Relaxed structures: SrPb3Ti4O12

In SrPb3Ti4O12, one Pb atom in 6 (site 1 of 3) was replaced by Al or In. All runs used one cell of 40 atoms, in which the atoms and the lattice relaxed.

SrPb3Ti4O12 (Amm2), relaxed in r2SCAN:
{"group": "Amm2", "cell": {"a": 7.732, "b": 7.717, "c": 8.635}, "sites": [["O", "4c", 0.2498, 0, 0.2112], ["O", "4c", 0.2499, 0, 0.6984], ["O", "4d", 0, 0.2441, 0.7069], ["O", "4e", 0.5, 0.2483, 0.7035], ["O", "8f", 0.2423, 0.2375, 0.9532], ["Pb", "2a", 0, 0, 0.52], ["Pb", "2b", 0.5, 0, 0.0241], ["Pb", "2b", 0.5, 0, 0.5259], ["Sr", "2a", 0, 0, 0.0069], ["Ti", "8f", 0.248, 0.2488, 0.2501]]}

SrPb3Ti4O12 (Amm2), relaxed in r2SCAN+rVV10:
{"group": "Amm2", "cell": {"a": 7.785, "b": 7.776, "c": 8.172}, "sites": [["O", "4c", 0.2482, 0, 0.2129], ["O", "4c", 0.2496, 0, 0.7053], ["O", "4d", 0, 0.2433, 0.712], ["O", "4e", 0.5, 0.2495, 0.7073], ["O", "8f", 0.2445, 0.2416, 0.9624], ["Pb", "2a", 0, 0, 0.5096], ["Pb", "2b", 0.5, 0, 0.0117], ["Pb", "2b", 0.5, 0, 0.516], ["Sr", "2a", 0, 0, 0.9932], ["Ti", "8f", 0.2485, 0.248, 0.2438]]}

Al substituting for Pb (site 1 of 3) in SrPb3Ti4O12 (Amm2), 1 in 6, spin-polarized, relaxed in r2SCAN:
{"group": "Pmm2", "cell": {"a": 7.667, "b": 7.703, "c": 8.874}, "sites": [["Al", "1a", 0, 0, 0.6427], ["O", "2e", 0.2285, 0, 0.6861], ["O", "2e", 0.2588, 0, 0.2121], ["O", "2f", 0.2369, 0.5, 0.7046], ["O", "2f", 0.2531, 0.5, 0.1989], ["O", "2g", 0, 0.2305, 0.6736], ["O", "2g", 0, 0.2528, 0.2155], ["O", "2h", 0.5, 0.2441, 0.7129], ["O", "2h", 0.5, 0.2515, 0.1921], ["O", "4i", 0.2292, 0.2352, 0.9431], ["O", "4i", 0.2738, 0.2545, 0.4503], ["Pb", "1b", 0, 0.5, 0.0283], ["Pb", "1b", 0, 0.5, 0.5151], ["Pb", "1c", 0.5, 0, 0.024], ["Pb", "1d", 0.5, 0.5, 0.0295], ["Pb", "1d", 0.5, 0.5, 0.5154], ["Sr", "1a", 0, 0, 0.03], ["Sr", "1c", 0.5, 0, 0.5046], ["Ti", "4i", 0.2499, 0.2486, 0.2546], ["Ti", "4i", 0.254, 0.2532, 0.7468]]}

Al substituting for Pb (site 1 of 3) in SrPb3Ti4O12 (Amm2), 1 in 6, spin-polarized, relaxed in PBEsol:
{"group": "Pmm2", "cell": {"a": 7.73, "b": 7.758, "c": 8.32}, "sites": [["Al", "1a", 0, 0, 0.6356], ["O", "2e", 0.228, 0, 0.6828], ["O", "2e", 0.2592, 0, 0.22], ["O", "2f", 0.2383, 0.5, 0.7128], ["O", "2f", 0.2521, 0.5, 0.1987], ["O", "2g", 0, 0.2294, 0.6748], ["O", "2g", 0, 0.2525, 0.221], ["O", "2h", 0.5, 0.2404, 0.7188], ["O", "2h", 0.5, 0.2515, 0.1945], ["O", "4i", 0.2299, 0.2336, 0.9534], ["O", "4i", 0.2734, 0.26, 0.4593], ["Pb", "1b", 0, 0.5, 0.0155], ["Pb", "1b", 0, 0.5, 0.5034], ["Pb", "1c", 0.5, 0, 0.0125], ["Pb", "1d", 0.5, 0.5, 0.017], ["Pb", "1d", 0.5, 0.5, 0.5017], ["Sr", "1a", 0, 0, 0.0279], ["Sr", "1c", 0.5, 0, 0.4928], ["Ti", "4i", 0.2494, 0.249, 0.2482], ["Ti", "4i", 0.2545, 0.2531, 0.7409]]}

Al substituting for Pb (site 1 of 3) in SrPb3Ti4O12 (Amm2), 1 in 6, spin-polarized, relaxed in r2SCAN+rVV10 (doubtful: it relaxed to a cell whose proportions differ from the given one's by over 8%):
{"group": "Pmm2", "cell": {"a": 7.757, "b": 7.784, "c": 8.247}, "sites": [["Al", "1a", 0, 0, 0.6356], ["O", "2e", 0.2265, 0, 0.6839], ["O", "2e", 0.2601, 0, 0.2212], ["O", "2f", 0.238, 0.5, 0.7135], ["O", "2f", 0.2518, 0.5, 0.1989], ["O", "2g", 0, 0.228, 0.6758], ["O", "2g", 0, 0.2523, 0.2218], ["O", "2h", 0.5, 0.2407, 0.7192], ["O", "2h", 0.5, 0.2518, 0.1953], ["O", "4i", 0.2306, 0.2339, 0.9552], ["O", "4i", 0.2729, 0.2604, 0.4603], ["Pb", "1b", 0, 0.5, 0.0134], ["Pb", "1b", 0, 0.5, 0.5026], ["Pb", "1c", 0.5, 0, 0.0109], ["Pb", "1d", 0.5, 0.5, 0.0162], ["Pb", "1d", 0.5, 0.5, 0.4991], ["Sr", "1a", 0, 0, 0.0251], ["Sr", "1c", 0.5, 0, 0.4893], ["Ti", "4i", 0.2489, 0.2488, 0.247], ["Ti", "4i", 0.2547, 0.2531, 0.7399]]}

In substituting for Pb (site 1 of 3) in SrPb3Ti4O12 (Amm2), 1 in 6, spin-polarized, relaxed in r2SCAN:
{"group": "Pmm2", "cell": {"a": 7.664, "b": 7.68, "c": 8.874}, "sites": [["In", "1a", 0, 0, 0.5509], ["O", "2e", 0.2415, 0, 0.7], ["O", "2e", 0.2565, 0, 0.2052], ["O", "2f", 0.2461, 0.5, 0.7022], ["O", "2f", 0.2526, 0.5, 0.2031], ["O", "2g", 0, 0.2469, 0.6908], ["O", "2g", 0, 0.252, 0.2095], ["O", "2h", 0.5, 0.249, 0.7104], ["O", "2h", 0.5, 0.2499, 0.1973], ["O", "4i", 0.2351, 0.2401, 0.9469], ["O", "4i", 0.2651, 0.2438, 0.451], ["Pb", "1b", 0, 0.5, 0.0291], ["Pb", "1b", 0, 0.5, 0.5252], ["Pb", "1c", 0.5, 0, 0.0245], ["Pb", "1d", 0.5, 0.5, 0.0319], ["Pb", "1d", 0.5, 0.5, 0.5248], ["Sr", "1a", 0, 0, 0.0146], ["Sr", "1c", 0.5, 0, 0.5101], ["Ti", "4i", 0.2482, 0.247, 0.2546], ["Ti", "4i", 0.2516, 0.2489, 0.7507]]}

In substituting for Pb (site 1 of 3) in SrPb3Ti4O12 (Amm2), 1 in 6, spin-polarized, relaxed in PBEsol (doubtful: it relaxed to a cell whose proportions differ from the given one's by over 8%):
{"group": "Pmm2", "cell": {"a": 7.733, "b": 7.742, "c": 8.288}, "sites": [["In", "1a", 0, 0, 0.5406], ["O", "2e", 0.2413, 0, 0.7044], ["O", "2e", 0.257, 0, 0.21], ["O", "2f", 0.2473, 0.5, 0.7069], ["O", "2f", 0.2513, 0.5, 0.2059], ["O", "2g", 0, 0.246, 0.6966], ["O", "2g", 0, 0.2504, 0.2121], ["O", "2h", 0.5, 0.2468, 0.7135], ["O", "2h", 0.5, 0.2497, 0.2023], ["O", "4i", 0.2385, 0.2424, 0.9584], ["O", "4i", 0.2623, 0.2468, 0.4609], ["Pb", "1b", 0, 0.5, 0.0156], ["Pb", "1b", 0, 0.5, 0.5138], ["Pb", "1c", 0.5, 0, 0.0125], ["Pb", "1d", 0.5, 0.5, 0.0197], ["Pb", "1d", 0.5, 0.5, 0.5103], ["Sr", "1a", 0, 0, 0.0032], ["Sr", "1c", 0.5, 0, 0.4977], ["Ti", "4i", 0.2475, 0.2475, 0.2473], ["Ti", "4i", 0.2525, 0.2496, 0.7445]]}

In substituting for Pb (site 1 of 3) in SrPb3Ti4O12 (Amm2), 1 in 6, spin-polarized, relaxed in r2SCAN+rVV10 (doubtful: it relaxed to a cell whose proportions differ from the given one's by over 8%):
{"group": "Pmm2", "cell": {"a": 7.753, "b": 7.761, "c": 8.251}, "sites": [["In", "1a", 0, 0, 0.5429], ["O", "2e", 0.2395, 0, 0.7052], ["O", "2e", 0.2582, 0, 0.2107], ["O", "2f", 0.2475, 0.5, 0.7071], ["O", "2f", 0.2512, 0.5, 0.2061], ["O", "2g", 0, 0.2456, 0.6983], ["O", "2g", 0, 0.251, 0.211], ["O", "2h", 0.5, 0.2465, 0.7128], ["O", "2h", 0.5, 0.2499, 0.2041], ["O", "4i", 0.2399, 0.2426, 0.959], ["O", "4i", 0.2609, 0.2471, 0.4616], ["Pb", "1b", 0, 0.5, 0.0147], ["Pb", "1b", 0, 0.5, 0.5138], ["Pb", "1c", 0.5, 0, 0.0123], ["Pb", "1d", 0.5, 0.5, 0.0201], ["Pb", "1d", 0.5, 0.5, 0.5084], ["Sr", "1a", 0, 0, 0.9991], ["Sr", "1c", 0.5, 0, 0.4935], ["Ti", "4i", 0.2469, 0.2473, 0.2468], ["Ti", "4i", 0.253, 0.2498, 0.744]]}
